Relaxed surfaces of PbIn2O5 (Cmcm)

Miller indices refer to the conventional cell with roughly a = 4.2 Å, b = 11.0 Å, c = 10.9 Å. A slab's termination, or an adsorbate's site, needn't be the most stable one. Unless it was free, the lattice is the bulk crystal's, which may come from another functional.

A (100) slab (20 In, 50 O and 10 Pb atoms), relaxed in r2SCAN:
80
Lattice="10.7602 0 0 0 10.869 0 0 0 22.612" pbc="T T F"
O 6.579 0.467 7.002
O 9.562 0.467 7.002
O 1.199 10.402 7.002
O 4.181 10.402 7.002
O 2.69 2.402 7.233
O 6.227 3.121 7.174
O 9.913 3.121 7.174
O 0.847 7.748 7.174
O 4.533 7.748 7.174
O 8.07 8.467 7.233
In 0.691 1.543 7.284
In 4.689 1.543 7.284
Pb 8.07 1.971 7.251
Pb 2.69 8.898 7.251
In 6.071 9.326 7.284
In 10.069 9.326 7.284
Pb 2.69 3.422 9.196
In 6.087 3.922 9.218
In 10.053 3.922 9.218
O 1.201 4.904 9.18
O 4.179 4.904 9.18
O 6.581 5.966 9.18
O 9.559 5.966 9.18
In 0.707 6.947 9.218
In 4.673 6.947 9.218
Pb 8.07 7.447 9.196
O 0.787 2.168 9.293
O 4.593 2.168 9.293
O 8.07 2.836 9.261
O 2.69 8.033 9.261
O 6.167 8.701 9.293
O 9.973 8.701 9.293
O 6.59 0.521 11.306
O 9.55 0.521 11.306
In 0.691 1.521 11.306
In 4.69 1.521 11.306
Pb 8.07 2.01 11.306
O 2.69 2.609 11.306
O 6.235 3.306 11.306
O 9.905 3.306 11.306
O 0.855 7.563 11.306
O 4.525 7.563 11.306
O 8.07 8.26 11.306
Pb 2.69 8.859 11.306
In 6.071 9.349 11.306
In 10.07 9.349 11.306
O 1.21 10.348 11.306
O 4.17 10.348 11.306
O 0.787 2.168 13.319
O 4.593 2.168 13.319
O 6.167 8.701 13.319
O 9.973 8.701 13.319
O 8.07 2.836 13.351
Pb 2.69 3.422 13.416
In 6.087 3.922 13.394
In 10.053 3.922 13.394
O 1.201 4.904 13.432
O 4.179 4.904 13.432
O 6.581 5.966 13.432
O 9.559 5.966 13.432
In 0.707 6.947 13.394
In 4.673 6.947 13.394
Pb 8.07 7.447 13.416
O 2.69 8.033 13.351
In 0.691 1.543 15.328
In 4.689 1.543 15.328
In 6.071 9.326 15.328
In 10.069 9.326 15.328
Pb 8.07 1.971 15.361
O 2.69 2.402 15.379
O 6.227 3.121 15.438
O 9.913 3.121 15.438
O 0.847 7.748 15.438
O 4.533 7.748 15.438
O 8.07 8.467 15.379
Pb 2.69 8.898 15.361
O 6.579 0.467 15.61
O 9.562 0.467 15.61
O 1.199 10.402 15.61
O 4.181 10.402 15.61

A (001) slab (4 In, 10 O and 2 Pb atoms), relaxed in r2SCAN with the first 6 atoms held:
16
Lattice="4.096 0 0 2.048 5.4345 0 0 0 23.7931" pbc="T T F"
O 2.048 4.917 10.693
O 2.048 2.169 11.068
In 4.096 1.514 11.203
In 2.048 3.921 12.59
O 4.096 3.265 12.725
O 4.096 0.518 13.1
O 2.048 4.62 7.5
In 4.096 1.16 7.718
O 2.048 1.721 7.682
Pb 2.048 3.418 9.166
O 4.096 2.606 9.284
O 2.048 2.828 14.509
Pb 4.096 2.017 14.627
O 4.096 3.714 16.111
In 2.048 4.275 16.075
O 4.096 0.815 16.293

A (110) slab (20 In, 50 O and 10 Pb atoms), relaxed in r2SCAN with the first 32 atoms held:
80
Lattice="5.8076 0 0 0 10.7602 0 0 0 32.0546" pbc="T T F"
O 3.403 1.204 12.377
O 3.403 4.176 12.377
In 4.335 6.074 12.728
In 4.335 10.067 12.728
Pb 4.78 2.69 12.896
O 5.33 8.07 13.103
O 0.167 0.829 13.346
O 0.167 4.551 13.346
O 4.226 6.209 14.876
O 4.226 9.931 14.876
O 4.87 2.69 15.119
Pb 5.421 8.07 15.326
In 0.058 0.694 15.493
In 0.058 4.687 15.493
O 0.99 6.584 15.845
O 0.99 9.556 15.845
O 1.959 1.204 16.21
O 1.959 4.176 16.21
In 2.891 6.074 16.561
In 2.891 10.067 16.561
Pb 3.335 2.69 16.729
O 3.886 8.07 16.936
O 4.53 0.829 17.179
O 4.53 4.551 17.179
O 2.782 6.209 18.709
O 2.782 9.931 18.709
O 3.426 2.69 18.951
Pb 3.976 8.07 19.159
In 4.421 0.694 19.326
In 4.421 4.687 19.326
O 5.353 6.584 19.678
O 5.353 9.556 19.678
O 1.566 6.22 7.231
O 1.566 9.921 7.231
O 2.246 2.69 7.58
Pb 2.591 8.07 7.727
In 3.023 0.686 7.954
In 3.023 4.694 7.954
O 4.046 6.594 8.133
O 4.046 9.546 8.133
O 5.006 1.191 8.392
O 5.006 4.189 8.392
In 0.122 6.085 8.859
In 0.122 10.056 8.859
Pb 0.555 2.69 8.988
O 1.075 8.07 9.313
O 1.67 0.792 9.571
O 1.67 4.588 9.571
O 5.675 6.216 11.031
O 5.675 9.925 11.031
O 0.494 2.69 11.249
Pb 1.055 8.07 11.519
In 1.494 0.692 11.689
In 1.494 4.688 11.689
O 2.426 6.586 12.052
O 2.426 9.554 12.052
O 0.523 1.206 20.003
O 0.523 4.174 20.003
In 1.455 6.072 20.365
In 1.455 10.069 20.365
Pb 1.893 2.69 20.535
O 2.454 8.07 20.805
O 3.082 0.835 21.024
O 3.082 4.545 21.024
O 1.279 6.172 22.484
O 1.279 9.969 22.484
O 1.873 2.69 22.742
Pb 2.393 8.07 23.066
In 2.827 0.705 23.196
In 2.827 4.676 23.196
O 3.75 6.571 23.662
O 3.75 9.569 23.662
O 4.71 1.214 23.922
O 4.71 4.166 23.922
In 5.734 6.066 24.1
In 5.734 10.074 24.1
Pb 0.357 2.69 24.327
O 0.703 8.07 24.475
O 1.383 0.84 24.824
O 1.383 4.54 24.824
